Relaxed point defects in FeGeSi30 (P1)

Each is one defect in a periodic cell, named by the atoms that it adds and removes. Nearby atoms may have rearranged, and its site needn't be the most stable one. Unless it was free, the lattice is the bulk crystal's, which may come from another functional.

One interstitial F atom (FFe2Ge2Si60, charge +1), loosely relaxed in r2SCAN:
65
Lattice="5.1526 -2.0226 -8.5232 5.155 -8.7595 -0.0009 -12.0228 -8.759 -0.0014" pbc="T T T"
Si 2.545 -14.459 -8.003
Si -5.234 -12.237 -8.028
Si 3.331 -12.233 -8.039
Si 6.05 -5.711 -8.045
Si -4.258 -15.958 -7.481
Si 6.814 -9.323 -7.487
Si -0.891 -7.225 -7.474
Si -1.706 -9.428 -7.444
Si 8.635 -10.733 -7.057
Ge 2.056 -3.892 -7.11
Ge -0.856 -13.121 -6.953
Si 0.079 -10.893 -6.989
Si 0.859 -14.68 -6.399
Si 3.397 -8.165 -6.403
Si -5.167 -8.118 -6.403
Si 4.653 -6.212 -6.264
F 3.501 -4.932 -6.27
Si -4.316 -11.795 -5.888
Si 4.145 -11.732 -5.864
Si -3.449 -9.615 -5.856
Si 5.143 -9.614 -5.833
Si -3.408 -15.514 -5.326
Si -2.605 -13.308 -5.327
Si -0.035 -6.725 -5.347
Si 0.658 -4.486 -5.281
Si -7.747 -10.467 -4.833
Si 0.808 -10.403 -4.805
Si -6.856 -8.288 -4.786
Si 1.696 -8.23 -4.783
Si 1.686 -14.147 -4.259
Si -6.02 -11.985 -4.296
Si 2.485 -11.925 -4.25
Si -6.721 -14.239 -4.143
Si -5.036 -15.736 -3.652
Si -2.633 -9.075 -3.717
Si 6.013 -9.108 -3.698
Si -1.747 -6.9 -3.742
Si -1.753 -12.802 -3.199
Si -0.936 -10.592 -3.242
Si 1.708 -4.052 -3.221
Si 2.558 -1.87 -3.222
Si -0.037 -14.33 -2.676
Si 2.574 -7.754 -2.65
Si 3.436 -5.583 -2.699
Si -6.022 -7.764 -2.642
Si -5.168 -11.455 -2.146
Si 3.443 -11.442 -2.135
Si -4.289 -9.25 -2.034
Si 4.316 -9.24 -2.048
Si -3.463 -12.982 -1.595
Si -0.896 -6.415 -1.613
Si -0.015 -4.231 -1.614
Si -4.259 -15.205 -1.531
Si -8.623 -10.119 -1.086
Si -0.082 -10.081 -1.125
Si 0.831 -7.906 -1.087
Si -7.713 -7.951 -1.032
Si 1.627 -11.656 -0.669
Si -7.724 -13.854 -0.567
Si -6.896 -11.653 -0.574
Si -4.334 -5.099 -0.538
Si -6.048 -15.437 -0.006
Fe -3.453 -8.753 -0.005
Fe 5.151 -8.759 -0.022
Si -2.624 -6.665 -0.024

One interstitial F atom (FFe2Ge2Si60, atomic moments summing to 1.6 μB), loosely relaxed in r2SCAN:
65
Lattice="5.1526 -2.0226 -8.5232 5.155 -8.7595 -0.0009 -12.0228 -8.759 -0.0014" pbc="T T T"
Si 2.536 -8.704 -8.521
Fe -6.785 -10.754 -8.419
Si 2.574 -14.459 -7.982
Si -5.106 -12.379 -8.015
Si 3.362 -12.236 -8.038
Si 5.974 -5.758 -8.009
Si 6.822 -9.405 -7.462
Si -0.86 -7.224 -7.458
Si -4.293 -15.994 -7.45
Si -1.705 -9.414 -7.444
Si 0.086 -10.893 -7.006
Ge 2.553 -4.413 -6.952
Ge -0.838 -13.126 -6.924
Si 8.534 -10.919 -6.937
F -6.05 -10.362 -6.712
Si 0.008 -16.834 -6.394
Si 0.897 -14.663 -6.37
Si 3.408 -8.119 -6.39
Si 4.304 -5.933 -6.38
Si -4.283 -11.813 -5.864
Si 4.257 -11.783 -5.887
Si -3.426 -9.609 -5.835
Si 5.13 -9.609 -5.809
Si -3.424 -15.499 -5.317
Si -2.583 -13.31 -5.292
Si -0.009 -6.747 -5.318
Si 0.801 -4.543 -5.316
Si -7.747 -10.448 -4.807
Si 0.86 -10.444 -4.82
Si -6.868 -8.258 -4.778
Si 1.713 -8.262 -4.773
Si -6.015 -11.969 -4.267
Si 2.572 -11.948 -4.263
Si -3.43 -5.385 -4.239
Si 5.152 -5.403 -4.244
Si -5.154 -15.683 -3.738
Si -2.582 -9.102 -3.7
Si 5.988 -9.101 -3.667
Si -1.726 -6.918 -3.725
Si -1.71 -12.811 -3.18
Si -0.865 -10.616 -3.215
Si 1.688 -4.051 -3.2
Si 2.552 -1.863 -3.212
Si -5.156 -5.574 -2.655
Si 3.403 -5.575 -2.686
Si -6.009 -7.759 -2.64
Si 2.582 -7.77 -2.639
Si -5.143 -11.465 -2.128
Si 3.439 -11.435 -2.133
Si -4.271 -9.256 -2.034
Si 4.322 -9.234 -1.961
Si -4.278 -15.173 -1.626
Si -3.425 -12.97 -1.582
Si -0.891 -6.432 -1.594
Si -0.034 -4.235 -1.608
Si -8.583 -10.123 -1.105
Si -0.021 -10.115 -1.08
Si 0.841 -7.925 -1.073
Si -7.728 -7.924 -1.047
Si -7.779 -13.821 -0.563
Si -6.867 -11.654 -0.553
Si 1.694 -11.666 -0.585
Si -4.302 -5.099 -0.528
Si -6.002 -15.266 -0.04
Fe -3.436 -8.767 -0.006

One interstitial F atom (FFe4Ge4Si120, charge -1), loosely relaxed in r2SCAN:
129
Lattice="-8.5913 6.7372 -8.5226 -1.7187 10.7819 8.5243 12.0228 8.759 0.0014" pbc="T T T"
Fe 3.459 15.509 -8.435
Si -2.581 10.285 -7.46
Ge 0.843 13.135 -6.953
Si 1.717 15.365 -6.963
F 4.203 15.909 -6.645
Si -6.87 9.423 -6.409
Si -5.992 11.598 -6.371
Si -6.033 5.715 -5.888
Si -2.61 14.492 -5.879
Si -5.15 7.904 -5.844
Si -1.724 10.769 -5.317
Si -0.902 12.97 -5.309
Si -0.863 7.074 -4.803
Si 0.008 9.254 -4.78
Si 2.549 15.829 -4.796
Si 3.443 18.016 -4.773
Si 3.431 12.119 -4.254
Si -4.3 14.329 -4.253
Si 4.285 14.313 -4.254
Si -5.153 12.136 -4.248
Si -4.301 8.417 -3.711
Si -3.444 10.603 -3.714
Si 5.145 10.598 -3.726
Si -0.878 17.172 -3.701
Si -0.015 19.355 -3.721
Si -3.456 4.705 -3.188
Si -2.591 6.897 -3.197
Si -8.622 13.475 -3.192
Si -0.03 13.475 -3.184
Si 0.84 15.662 -3.188
Si -1.741 3.181 -2.67
Si 1.698 11.947 -2.672
Si -6.89 11.957 -2.666
Si 0.86 9.758 -2.64
Si 4.292 18.526 -2.637
Si 1.705 6.075 -2.12
Si -3.439 14.839 -2.116
Si 5.14 14.825 -2.119
Si 2.606 8.267 -2.031
Si -2.551 17.035 -2.023
Si 6.029 17.021 -2.05
Si -2.595 11.093 -1.584
Si 5.999 11.089 -1.597
Si -1.747 13.297 -1.581
Si 6.844 13.297 -1.579
Si 0.838 19.842 -1.592
Si 1.666 22.053 -1.598
Si -1.749 7.416 -1.065
Si 6.844 7.415 -1.078
Si -0.868 9.594 -1.058
Si 7.727 9.594 -1.078
Si -6.894 16.163 -1.102
Si 1.676 16.173 -1.06
Si 2.569 18.35 -1.05
Si -6.025 18.351 -1.056
Si -0.878 3.683 -0.553
Si -0.036 5.88 -0.555
Si -5.185 14.634 -0.56
Si 3.397 14.638 -0.557
Si -6.025 12.434 -0.538
Si 2.565 12.433 -0.542
Si -2.591 21.195 -0.542
Si 0.833 2.152 -0.026
Fe 3.428 8.757 0.006
Si -4.347 10.835 -0.004
Si 4.252 10.846 -0.01
Fe -1.731 17.518 0.018
Fe 6.853 17.505 -0.014
Si -0.907 19.607 -0.003
Si 4.284 5.076 0.536
Si -3.524 7.305 0.504
Si 5.078 7.306 0.498
Si -0.87 13.831 0.536
Si 7.721 13.824 0.538
Si -8.622 15.996 0.486
Si -0.085 16.066 0.515
Si 2.555 22.56 0.514
Si 8.568 10.118 1.048
Si 0.001 10.114 1.061
Si 0.855 12.305 1.059
Si 9.447 12.303 1.07
Si -5.152 18.875 1.067
Si 3.441 18.866 1.068
Si 4.289 21.059 1.07
Si 1.787 8.641 1.528
Si -3.37 17.395 1.539
Si 5.232 17.392 1.527
Ge 0.872 6.413 1.59
Ge -4.295 15.169 1.593
Ge 4.296 15.17 1.587
Si -3.449 11.415 2.117
Si 5.139 11.417 2.121
Si -2.57 13.606 2.132
Si 6.018 13.604 2.135
Si -0.009 20.183 2.121
Si 0.865 22.374 2.132
Si -2.607 7.757 2.641
Si -1.72 9.928 2.675
Si 6.865 9.926 2.676
Si 0.825 16.514 2.653
Si 1.714 18.684 2.675
Si -0.902 6.235 3.206
Si 1.711 12.791 3.198
Si 10.308 12.79 3.211
Si -6.053 14.994 3.225
Si 2.535 14.993 3.215
Si 5.157 21.548 3.204
Si 2.573 9.098 3.708
Si 3.438 11.278 3.742
Si 6.014 17.853 3.711
Si 6.879 20.033 3.749
Si -1.727 14.141 4.267
Si 6.863 14.139 4.264
Si -0.87 16.34 4.267
Si 7.722 16.337 4.263
Si -0.904 10.437 4.822
Si -0.013 12.613 4.791
Si 2.562 19.198 4.814
Si 0.832 8.929 5.296
Si 3.407 15.499 5.337
Si 4.281 17.682 5.312
Si 4.293 11.782 5.883
Si 5.132 13.971 5.854
Si 7.756 20.516 5.878
Si 8.588 16.884 6.382
Si 9.508 19.067 6.574
Si 0.846 13.117 6.913
Si 1.688 15.323 6.942
Si 6.841 16.654 7.94
